Relaxed structures: Sc3Ir on amorphous Al2O3

The learned potential PET-MAD made the oxide and the electrode by melting and quenching. DFT then relaxed the atoms toward forces of 0.1 eV/Å.

A periodic stack of oxide and electrode (Al58Ir14O87Sc40), relaxed in r2SCAN:
199
Lattice="10.5 0 0 0 10.5 0 0 0 25.6451" pbc="T T T"
Al 7.096 4.138 0.004
O 10.325 10.444 0.122
O 7.771 8.659 0.34
Al 10.117 3.546 0.614
O 2.101 6.069 0.676
O 7.156 5.902 0.854
Al 0.473 6.575 0.856
O 4.561 2.022 1.314
O 1.39 3.383 1.264
O 4.363 4.866 1.355
O 2.636 9.623 1.408
O 9.367 2.121 1.521
O 10.05 5.18 1.523
Al 5.107 0.225 1.607
O 6.883 3.419 1.63
O 6.911 0.499 1.83
Al 10.315 0.599 1.806
Al 7.488 9.278 2.003
Al 5.171 3.446 2.115
Al 2.983 5.709 2.129
O 0.458 7.855 2.134
O 5.686 8.9 2.059
Al 7.735 1.988 2.239
O 1.269 1.221 2.574
Al 7.209 6.138 2.605
Al 2.003 8.584 2.595
O 9.251 9.852 2.575
O 3.242 7.354 2.813
O 7.996 7.714 2.892
Al 1.577 3.056 3.047
O 4.357 0.35 3.245
Al 4.893 7.839 3.202
Al 9.8 5.007 3.268
O 5.659 6.268 3.429
Al 9.648 8.162 3.391
O 2.372 4.78 3.542
O 8.077 4.889 3.504
Al 2.628 0.624 3.66
O 0.01 3.509 3.782
O 5.51 3.634 3.826
O 7.723 2.081 4.003
O 10.153 6.455 4.122
O 1.69 9.625 4.059
O 2.462 2.236 4.403
Al 7.327 3.726 4.647
O 4.984 8.674 4.744
Al 4.995 5.042 4.783
Al 5.11 10.424 4.802
O 9.927 8.657 5.131
O 10.054 1.099 5.29
O 3.878 6.321 5.373
Al 0.459 10.051 5.403
Al 10.376 2.894 5.452
Al 2.359 5.201 5.496
O 3.61 0.429 5.595
Al 8.139 1.257 5.65
O 6.57 0.289 5.663
O 6.497 4.898 5.761
Al 10.268 6.99 5.803
O 8.691 3.301 5.933
O 3.82 4.016 5.882
Al 3.204 2.29 6.094
O 1.175 3.863 6.194
Al 4.653 7.681 6.162
O 1.392 6.56 6.327
O 9.011 6.383 6.851
O 1.261 10.029 6.939
Al 7.261 5.934 7.035
O 6.163 7.359 6.97
Al 3.046 10.245 7.191
O 3.618 8.515 7.297
Sc 6.482 0.374 7.896
Sc 4.79 4.07 7.851
Sc 8.319 2.972 8.107
Sc 1.531 3.696 8.292
Sc 2.207 7.242 8.275
Ir 3.513 1.77 8.567
Sc 0.88 0.411 8.873
Sc 9.453 5.846 8.853
Sc 5.945 7.483 9.069
Ir 6.804 4.969 9.261
Ir 10.349 2.856 9.959
Sc 3.894 9.976 10.024
Sc 5.757 2.337 10.179
Ir 6.732 9.604 10.325
Ir 1.547 8.521 10.394
Sc 8.618 0.958 10.76
Sc 9.437 8.386 10.869
Sc 2.664 2.478 11.055
Sc 8.342 4.223 11.212
Sc 4.738 5.126 11.279
Sc 0.958 5.783 11.35
Sc 1.145 10.309 12.136
Sc 6.793 7.5 12.204
Sc 5.795 0.368 12.449
Sc 3.285 7.868 12.51
Ir 4.953 2.906 12.73
Ir 9.187 6.396 12.712
Sc 10.491 2.703 12.872
Ir 7.829 2.122 13.1
Sc 8.448 10.102 13.65
Sc 3.014 4.24 13.816
Sc 7.223 4.694 13.909
Ir 4.963 6.209 13.879
Sc 3.141 1.24 14.102
Sc 0.318 8.188 14.154
Sc 10.39 5.208 14.81
Sc 5.277 8.821 14.774
Ir 2.704 9.074 14.852
Sc 6.002 2.152 15.263
Sc 8.075 7.346 15.411
Ir 1.217 2.936 15.478
Sc 2.69 6.496 15.593
Sc 9.102 2.081 15.69
Ir 9.404 9.564 16.002
Sc 1.309 0.293 16.281
Sc 5.634 5.592 16.434
Ir 8.366 4.776 16.475
Ir 4.439 0.495 16.705
Sc 7.045 10.241 17.021
Sc 3.37 2.923 17.061
Sc 3.831 8.569 17.369
Sc 0.294 7.889 17.544
Al 0.105 4.056 17.556
Sc 6.881 3.244 18.192
Al 3.181 5.544 18.37
Sc 8.232 6.084 18.712
O 2.954 3.8 18.859
O 6.394 5.037 18.963
O 8.385 2.28 19.154
O 6.901 10.251 19.229
Al 4.861 10.424 19.2
O 9.379 8.339 19.272
O 0.229 3.762 19.402
O 4.224 8.726 19.358
O 6.787 7.442 19.499
O 1.434 7.603 19.503
Al 7.781 8.817 19.816
Al 5.658 6.204 20.016
O 0.851 1.487 20.054
Al 1.86 3.177 20.09
O 3.87 6.13 20.091
Al 7.343 1.252 20.152
Al 9.78 2.228 20.248
Al 2.948 8.049 20.342
O 6.054 2.403 20.351
O 9.603 6.012 20.358
Al 10.455 7.548 20.428
O 4.888 0.307 20.965
O 8.796 0.751 21.048
O 2.306 9.587 21.099
O 2.889 2.119 21.166
Al 1.793 0.731 21.292
O 1.786 4.668 21.293
Al 0.005 4.825 21.281
Al 4.624 2.254 21.467
O 7.814 8.791 21.578
O 9.951 3.211 21.762
O 6.194 6.137 21.766
O 4.615 4.063 21.936
Al 3.28 5.439 21.884
O 2.957 7.412 22.026
O 0.264 7.823 22.16
Al 6.754 7.685 22.449
Al 8.597 10.282 22.525
Al 1.655 8.902 22.618
Al 5.303 10.392 22.61
Al 6.133 4.573 22.709
O 0.952 0.195 22.817
O 7.536 3.459 22.811
O 5.286 8.616 22.894
O 6.96 0.342 22.982
O 9.898 5.409 22.98
O 4.681 1.475 23.193
Al 9.372 3.707 23.409
Al 9.579 7.144 23.447
O 9.28 9.123 23.638
O 9.115 1.372 23.704
Al 7.415 1.889 23.686
O 3.503 5.814 23.653
Al 3.927 7.591 23.698
O 7.7 7.056 23.802
O 2.672 8.871 24.129
Al 0.312 1.03 24.294
O 5.929 4.818 24.466
O 0.442 2.946 24.604
O 3.637 3.406 24.905
Al 4.757 1.917 25.012
O 6.487 2.369 25.045
O 2.058 1.088 25.054
O 8.768 3.955 25.125
Al 4.271 5.188 25.129
O 4.999 7.151 25.129
O 10.183 7.383 25.163
Al 9.383 9.005 25.345
Al 2.088 2.821 25.394
Al 6.772 7.219 25.369
Al 2.921 10.084 25.432
O 4.624 0.097 25.473

A periodic stack of oxide and electrode (Al58Ir14O87Sc40), relaxed in r2SCAN:
199
Lattice="10.5 0 0 0 10.5 0 0 0 26.9007" pbc="T T T"
Al 8.739 8.657 0.004
O 1.465 2.02 0.117
O 6.841 8.487 0.08
Al 2.871 5.947 0.405
O 6.259 3.328 0.577
O 9.068 4.719 0.578
Al 0.404 0.586 0.756
Al 5.836 1.632 0.75
O 3.551 4.179 0.776
O 6.32 5.825 0.803
O 4.069 1.341 0.872
O 1.761 9.885 1.04
Al 3.606 10.103 1.031
Al 2.889 2.631 1.203
O 1.171 5.996 1.168
Al 1.136 7.943 1.243
Al 7.411 4.516 1.304
Al 5.724 7.51 1.338
O 9.793 8.123 1.379
O 4.043 6.747 1.64
Al 10.193 5.368 1.816
O 4.984 9.346 1.866
O 6.364 1.153 2.348
O 10.244 1.247 2.26
O 6.709 7.742 2.806
O 2.347 2.447 2.88
O 9.02 6.229 2.873
O 1.89 7.852 2.886
O 8.223 9.798 2.924
O 7.628 3.933 2.956
O 0.242 4.212 3.017
Al 6.388 9.905 2.96
Al 8.547 8.004 3.07
Al 0.603 2.506 3.205
Al 3.307 6.667 3.271
Al 6.55 2.543 3.489
Al 9.262 0.569 3.739
O 5.002 3.191 3.825
O 2.716 5.113 3.841
Al 8.273 5.183 4.148
Al 3.309 3.281 4.298
O 7.775 1.627 4.444
Al 1.177 8.454 4.365
O 4.342 7.355 4.539
O 10.357 9.66 4.506
O 10.368 1.824 4.642
Al 0.973 5.034 4.575
Al 6.21 7.481 4.597
O 6.096 9.474 4.671
O 6.681 5.672 4.839
O 8.169 7.73 4.848
O 9.662 4.922 5.239
O 1.002 6.819 5.156
O 2.424 9.171 5.324
O 1.682 3.548 5.36
O 3.604 1.742 5.514
Al 2.921 0.207 6.106
Al 7.87 1.898 6.212
Al 0.65 2.342 6.17
Al 3.774 8.045 6.181
Al 10.302 10.109 6.315
Al 6.061 9.953 6.38
O 7.7 3.66 6.531
Al 6.438 5.02 6.508
O 8.956 0.61 6.638
O 1.244 0.677 6.65
Al 8.413 7.745 6.58
O 4.33 9.726 6.688
O 6.269 1.229 6.836
O 4.96 4.025 6.802
Al 0.87 7.124 6.924
O 10.093 8.418 6.917
Al 4.6 2.255 6.966
Al 9.255 4.662 6.993
O 7.904 6.113 7.241
O 7.185 8.849 7.226
O 10.133 3.089 7.387
O 2.512 7.515 7.432
O 0.049 5.801 7.706
Sc 6.178 7.62 8.597
Sc 3.969 4.506 8.663
Sc 6.252 1.336 9.197
Sc 10.229 2.4 9.413
Sc 3.152 7.783 9.468
Sc 3.045 1.18 9.597
Sc 0.252 5.744 9.727
Ir 4.989 9.721 10.167
Ir 1.842 3.717 10.418
Sc 7.376 4.764 10.474
Ir 4.957 5.968 10.512
Sc 8.642 10.134 10.664
Ir 7.976 2.258 11.053
Ir 0.863 0.407 11.252
Sc 4.758 3.388 11.355
Sc 6.225 7.904 11.726
Sc 2.406 5.745 12.042
Sc 10.092 3.925 12.082
Sc 3.173 9.605 12.148
Sc 0.268 8.365 12.185
Sc 6.098 0.56 12.319
Sc 2.144 2.281 12.588
Ir 8.244 9.13 13.13
Sc 9.625 0.961 13.255
Sc 8.626 6.409 13.487
Sc 7.059 3.248 13.687
Sc 5.035 5.626 13.83
Ir 5.135 9.029 13.806
Ir 4.301 3.018 13.918
Ir 0.637 6.557 14.302
Sc 2.895 8.003 15.02
Sc 4.311 0.53 15.221
Sc 9.751 3.717 15.198
Sc 7.367 0.129 15.299
Sc 2.221 4.863 15.446
Sc 1.513 1.75 15.533
Sc 10.253 9.047 15.479
Sc 6.396 7.671 15.585
Ir 7.185 5.084 15.656
Ir 9.642 1.18 16.298
Sc 4.89 3.557 16.412
Sc 9.414 6.208 16.573
Ir 2.047 9.978 16.738
Ir 4.187 6.229 16.756
Sc 7.741 2.696 17.275
Ir 5.884 0.654 17.605
Sc 4.393 8.925 17.82
Al 0.286 3.014 17.881
Sc 1.737 7.512 17.916
Sc 7.839 9.078 17.947
Sc 3.205 1.335 18.127
Sc 6.347 5.795 18.195
Sc 0.061 10.3 18.509
Sc 2.814 4.71 18.726
Al 5.397 2.88 19.062
O 1.204 6.052 19.231
O 3.367 8.18 19.528
O 1.004 3.26 19.561
O 8.701 9.81 19.767
Sc 7.141 0.764 19.916
O 6.37 6.861 20.05
O 0.649 9.088 20.137
Al 4.622 7.147 20.444
O 3.861 5.494 20.491
O 5.958 2.313 20.659
Al 0.479 6.235 20.802
Al 2.248 8.773 20.808
O 9.378 7.005 20.88
Al 9.544 8.844 21.069
Al 0.705 3.114 21.29
Al 7.57 6.899 21.408
O 1.768 7.235 21.628
Al 3.619 4.376 21.779
O 4.635 8.261 21.769
O 2.407 3.037 21.922
O 0.311 4.807 21.971
O 7.226 0.662 22.08
O 10.078 2.016 22.113
O 7.905 8.53 22.082
O 2.528 9.912 22.169
Al 5.898 2.062 22.377
O 7.085 5.708 22.52
O 10.318 9.304 22.726
O 4.721 3.435 22.821
Al 8.569 1.665 22.884
O 4.552 0.881 22.971
Al 4.283 9.469 22.954
O 7.326 2.877 23.232
O 3.264 5.438 23.193
Al 2.415 6.949 23.225
Al 7.365 9.74 23.186
Al 3.285 2.127 23.253
Al 1.194 10.356 23.259
Al 0.009 5.115 23.72
Al 7.223 4.583 23.786
O 1.74 1.376 23.985
O 0.745 6.726 23.986
O 3.346 8.217 24.033
O 5.899 9.396 24.113
O 8.446 0.354 24.174
Al 10.369 8.294 24.262
Al 4.215 4.588 24.436
O 8.878 4.897 24.458
O 3.277 3.094 24.842
O 1.17 9.417 24.835
O 5.918 4.525 25.029
O 0.604 4.011 25.068
Al 1.652 2.591 25.314
O 9.058 8.096 25.315
Al 2.67 8.762 25.542
Al 8.332 0.879 25.857
Al 9.47 4.013 25.889
O 3.93 5.692 25.866
Al 5.847 9.542 25.879
O 8.959 2.424 25.985
O 4.082 9.587 26.26
O 6.591 0.637 26.36
O 2.198 7.61 26.726
Al 5.212 4.711 26.783
O 9.411 10.38 26.864

A periodic stack of oxide and electrode (Al58Ir14O87Sc40), relaxed in r2SCAN:
199
Lattice="10.5 0 0 0 10.5 0 0 0 26.9478" pbc="T T T"
O 5.098 2.462 0.054
O 4.417 5.373 0.095
O 0.103 7.391 0.144
Al 6.21 8.614 0.307
O 6.288 10.325 0.278
O 7.258 4.17 0.384
Al 5.565 4.121 0.612
O 0.832 1.655 0.695
Al 1.107 3.415 0.698
O 7.903 8.131 0.762
Al 2.884 5.372 1.016
Al 6.134 1.318 1.057
O 4.838 8.081 1.21
O 0.85 9.624 1.216
Al 8.41 3.501 1.464
O 10.167 3.998 1.58
O 7.824 1.772 1.719
O 2.657 3.704 1.721
O 2.004 6.609 1.94
Al 0.676 7.915 1.865
Al 1.165 0.618 2.131
O 5.294 4.097 2.44
O 5.095 1.468 2.499
O 9.632 6.993 2.501
Al 8.046 7.772 2.515
Al 3.816 2.834 2.803
O 2.69 1.013 2.853
O 8.237 4.55 2.936
Al 9.9 5.258 2.893
O 6.58 6.796 2.859
Al 4.964 7.617 2.863
Al 8.474 0.671 2.985
O 10.259 0.785 3.181
O 7.928 9.438 3.245
Al 6.568 5.052 3.315
Al 4.181 0.234 3.38
O 3.972 6.415 3.707
O 1.177 8.234 3.657
Al 2.137 6.649 3.755
O 4.722 9.112 3.769
O 0.737 5.423 4.044
O 8.276 1.401 4.563
O 3.341 3.052 4.569
O 4.627 0.664 5.021
Al 10.226 0.913 5.006
O 6.708 4.953 5.044
O 8.091 7.401 5.103
Al 7.975 9.103 5.092
Al 0.578 8.834 5.235
O 9.551 9.765 5.392
O 2.34 6.624 5.536
O 1.336 10.46 5.472
O 0.344 2.496 5.554
Al 4.077 6.359 5.623
Al 4.985 9.408 5.672
Al 4.35 2.156 5.808
Al 1.982 3.141 5.824
Al 0.671 5.848 5.854
Al 7.331 1.349 6.048
O 9.482 4.98 6.03
Al 7.973 5.909 5.952
O 5.104 7.681 6.03
O 6.773 10.072 6.006
O 5.995 2.566 6.357
O 4.352 4.828 6.438
O 0.193 7.521 6.382
Al 5.988 4.38 6.579
O 1.428 4.502 6.787
O 2.928 1.984 6.896
Al 9.797 3.371 6.878
O 3.678 9.718 6.852
Al 2.18 0.182 7.026
O 8.682 1.882 7.063
O 7.159 5.363 7.465
Sc 0.173 8.024 8.369
Sc 3.575 8.791 8.618
Sc 9.832 1.246 8.799
Sc 1.073 4.569 8.867
Ir 1.407 10.107 9.316
Sc 2.979 1.7 9.374
Sc 7.559 6.039 9.393
Sc 7.015 9.748 9.479
Ir 9.981 6.246 10.2
Ir 4.654 10.248 10.544
Sc 6.364 2.197 10.879
Ir 8.601 0.887 11.044
Sc 9.22 3.758 11.001
Sc 3.9 4.701 10.969
Sc 5.381 7.551 11.032
Ir 1.81 3.369 11.064
Sc 9.627 8.843 11.137
Ir 6.317 4.919 11.633
Sc 0.774 1.016 11.723
Sc 2.658 8.989 11.978
Sc 0.823 5.94 12.368
Sc 6.494 9.916 12.445
Sc 3.871 1.521 12.584
Sc 8.051 6.501 12.644
Ir 0.126 3.254 13.172
Sc 8.459 1.713 13.53
Sc 4.756 6.314 13.606
Sc 2.538 4.004 14.059
Sc 0.157 9.504 14.111
Sc 6.026 3.635 14.191
Ir 2.559 0.105 14.443
Ir 5.837 1.013 14.45
Ir 9.945 7.092 14.451
Sc 4.654 9.113 15.048
Sc 9.774 4.608 15.236
Sc 2.101 7.04 15.225
Sc 7.892 9.111 15.18
Sc 0.659 1.751 15.288
Ir 4.135 5.095 15.891
Sc 6.984 6.123 15.922
Sc 3.818 1.902 15.965
Sc 7.519 1.51 16.483
Ir 9.733 10.422 16.758
Sc 1.815 9.827 16.908
Sc 9.943 7.393 17.071
Ir 8.033 4.02 17.3
Ir 6.883 8.222 17.386
Sc 2.129 4.647 17.563
Sc 4.452 7.225 17.644
Sc 5.569 3.66 17.678
Sc 5.325 10.327 17.819
Sc 10.003 2.342 18.114
Sc 7.782 6.152 18.96
Sc 8.487 9.559 18.96
Al 7.875 3.49 19.738
O 4.019 7.676 19.698
O 2.374 5.011 19.84
O 5.41 10.291 19.867
O 9.346 2.572 20.081
Al 2.669 6.699 20.223
O 1.272 7.811 20.269
O 6.353 2.62 20.369
Al 10.084 7.019 20.38
O 1.496 2.368 20.707
O 7.839 5.056 20.726
Al 4.428 9.093 20.675
O 7.987 0.239 20.827
Al 6.405 0.883 20.806
O 9.065 8.406 20.808
O 2.942 10.165 20.794
Al 1.375 9.393 21.023
O 0.115 0.126 21.065
Al 2.409 3.831 21.141
Al 10.403 1.912 21.244
O 3.844 2.716 21.163
Al 2.791 1.315 21.431
Al 5.385 3.389 21.746
O 5.35 5.154 21.749
Al 9.12 9.841 21.75
O 2.969 6.619 22.022
O 10.433 6.533 22.163
O 4.916 8.531 22.287
Al 7.197 5.151 22.378
O 5.756 0.711 22.456
O 7.103 3.26 22.701
Al 4.75 6.632 22.67
O 1.379 8.883 22.723
Al 1.491 7.128 22.85
O 10.166 2.538 22.88
O 2.158 3.917 22.944
O 2.022 1.023 23.011
O 6.59 6.658 23.191
O 9.545 10.077 23.426
O 4.883 3.187 23.535
O 8.636 4.91 23.569
Al 8.668 3.098 23.667
Al 5.268 9.791 23.718
Al 6.094 1.908 23.81
Al 9.74 6.217 23.801
Al 0.876 10.252 23.832
Al 1.317 2.453 23.984
Al 3.523 4.103 24.111
O 4.125 5.814 24.287
O 7.02 9.396 24.261
O 0.909 6.461 24.413
O 7.798 1.672 24.485
Al 7.126 7.633 24.508
Al 8.405 0.013 24.732
O 5.026 0.82 24.759
O 4.251 8.708 24.795
O 8.833 7.367 24.914
O 0.53 1.184 24.988
O 2.811 2.841 25.197
O 1.288 9.334 25.318
Al 4.432 6.789 25.784
Al 3.913 1.561 25.911
O 6.124 7.362 25.92
Al 2.949 9.138 25.885
Al 1.27 6.55 26.112
O 9.332 9.973 26.164
O 2.819 7.365 26.36
Al 0.657 0.176 26.483
Al 9.203 8.227 26.496
O 2.997 0.24 26.595
O 1.597 4.944 26.77

A periodic stack of oxide and electrode (Al58Ir14O87Sc40), relaxed in r2SCAN:
199
Lattice="10.5 0 0 0 10.5 0 0 0 26.9569" pbc="T T T"
O 7.71 10.156 0.2
O 6.991 2.256 0.288
Al 9.122 5.784 0.453
O 4.684 0.465 0.645
O 5.419 8.092 0.579
Al 3.554 1.865 0.71
O 4.467 3.354 0.659
Al 1.897 6.226 0.689
O 8.582 4.107 0.809
Al 6.445 0.664 0.875
Al 3.931 9.155 0.871
Al 9.486 10.115 0.918
O 8.005 6.912 1.022
Al 6.189 3.748 1.144
O 0.893 9.921 1.127
O 9.777 1.407 1.199
O 0.201 5.763 1.285
O 2.661 7.68 1.448
Al 1.092 1.119 1.649
Al 6.482 7.081 1.731
Al 8.847 2.762 1.902
O 5.624 5.455 1.916
O 2.386 5.144 2.234
O 2.66 1.902 2.297
O 9.099 9.513 2.499
O 6.439 0.03 2.619
O 3.664 9.592 2.633
O 7.19 2.888 2.682
Al 0.696 4.865 2.779
Al 4.049 5.429 2.785
O 10.265 3.304 2.954
Al 2.74 8.155 3.127
O 6.701 7.899 3.319
O 0.551 0.692 3.525
O 3.997 7 3.644
Al 7.67 9.526 3.603
Al 4.92 10.313 3.615
Al 10.393 9.525 3.728
Al 3.396 2.601 3.755
O 4.792 1.533 4.008
O 4.219 4.182 4.015
Al 6.562 2.046 4.121
O 1.33 8.487 4.205
Al 0.381 2.252 4.342
O 0.659 5.361 4.46
Al 5.432 7.593 4.572
O 7.645 0.74 4.75
O 1.951 3.011 4.681
O 8.993 9.008 4.788
O 5.174 9.258 4.951
O 6.394 3.278 5.346
Al 2.108 4.681 5.569
O 5.638 6.219 5.64
Al 5.108 4.478 5.715
O 9.929 2.147 5.8
Al 10.142 5.519 5.963
Al 1.384 7.894 6.003
O 8.633 4.81 6.126
O 2.358 6.468 6.14
Al 8.646 0.965 6.236
O 10.237 7.256 6.357
Al 8.932 8.453 6.468
O 3.57 4.267 6.552
Al 7.519 3.653 6.693
O 0.82 4.44 6.837
O 7.432 7.795 7.086
O 1.664 9.207 7.132
O 9.44 10.087 7.096
O 7.841 2.044 7.393
Al 6.145 6.436 7.407
Al 0.078 2.904 7.499
O 6.211 4.576 7.453
O 1.223 1.526 7.645
Sc 2.823 5.605 8.076
Al 0.615 10.382 8.162
Sc 3.223 8.98 8.549
Sc 6.593 8.746 8.756
Sc 2.615 2.071 9.039
Sc 5.317 4.251 9.355
Ir 4.747 6.927 9.436
Sc 8.243 1.995 9.482
Sc 10.489 4.502 10.124
Sc 5.362 0.703 10.181
Ir 2.603 4.24 10.523
Sc 9.793 8.912 10.614
Ir 2.641 10.401 10.589
Sc 2.172 6.92 10.844
Sc 7.133 6.582 11.039
Ir 6.382 2.902 11.22
Ir 7.145 9.296 11.164
Sc 0.514 1.24 11.382
Sc 4.584 8.653 11.742
Sc 3.717 2.093 12.188
Sc 4.396 5.295 12.389
Sc 7.538 1.005 12.613
Sc 8.414 3.963 12.628
Sc 1.252 4.034 13.036
Ir 9.641 9.655 13.027
Sc 10.016 6.678 13.166
Sc 1.689 9.368 13.255
Ir 2.206 6.637 13.419
Sc 7.323 8.512 13.679
Ir 5.698 3.218 13.842
Sc 10.021 1.238 14.594
Sc 6.82 5.648 14.616
Sc 5.396 0.452 15.013
Ir 9.694 3.901 14.966
Sc 3.895 7.764 15.033
Sc 2.555 1.799 15.333
Sc 9.857 8.63 15.572
Sc 4.25 4.544 15.65
Sc 1.283 5.475 15.758
Ir 7.871 0.011 15.867
Sc 7.328 2.769 15.862
Ir 1.028 0.032 16.581
Sc 8.993 5.771 16.697
Sc 6.644 8.293 16.792
Ir 3.971 9.656 16.926
Ir 4.59 2.279 16.95
Sc 0.052 2.578 17.24
Ir 4.104 6.624 17.43
Sc 1.693 8.108 17.797
Sc 5.995 0.554 18.142
Sc 6.255 5.409 18.31
Sc 9.632 10.068 18.316
Sc 2.776 0.897 18.432
Sc 2.929 4.545 18.439
Al 8.355 7.411 18.835
O 8.928 5.681 18.913
Al 10.405 4.685 18.963
Sc 4.646 8.409 19.29
O 10.091 2.922 19.386
O 0.409 8.686 19.417
O 1.385 5.082 19.825
O 8.851 0.455 20.256
O 3.849 4.078 20.292
O 2.414 1.275 20.448
O 6.418 5.682 20.64
O 8.372 7.921 20.58
Al 9.171 2.168 20.731
Al 0.977 8.499 21.045
Al 3.837 0.227 21.137
Al 3.014 2.755 21.133
O 2.689 8.926 21.123
O 8.035 3.373 21.169
Al 4.834 5.136 21.292
O 5.278 7.898 21.312
Al 8.688 9.532 21.281
Al 2.042 5.485 21.356
Al 6.936 7.429 21.54
O 0.96 6.852 21.831
Al 7.293 4.685 21.894
O 3.563 6.199 21.903
O 4.173 1.885 22.098
O 10.302 9.39 22.129
O 2.101 3.853 22.211
Al 3.76 8.033 22.258
O 7.298 9.253 22.383
O 5.705 4.11 22.547
O 9.497 1.847 22.632
O 4.361 9.858 22.717
O 7.536 6.247 22.848
O 9.893 4.849 23.224
Al 6.011 10.034 23.3
Al 5.08 2.618 23.383
Al 0.38 6.268 23.388
O 6.43 1.305 23.599
Al 10.015 3.204 23.722
Al 8.204 1.359 23.822
O 3.043 8.096 23.936
Al 10.204 9.359 23.9
Al 2.357 3.926 23.981
O 1.863 5.616 24.107
O 9.852 7.555 24.062
Al 8.373 6.524 24.404
O 8.688 10.239 24.422
O 1.089 2.752 24.482
O 3.349 0.935 24.618
O 4.023 3.618 24.568
Al 3.646 9.709 24.612
O 8.627 2.759 24.834
O 5.448 9.321 24.882
O 0.947 10.133 24.919
Al 1.771 1.239 25.222
Al 2.827 6.723 25.161
O 4.666 6.442 25.283
O 7.399 7.725 25.295
O 8.792 5.37 25.674
Al 5.684 7.772 25.762
Al 8.222 9.186 25.822
Al 7.871 3.721 26.129
Al 4.52 4.649 26.056
O 1.421 7.282 26.184
O 6.291 4.51 26.349
O 3.036 9.294 26.313
O 2.915 5.318 26.499
Al 1.184 9.02 26.506
O 9.802 8.951 26.512
O 1.936 1.611 26.95
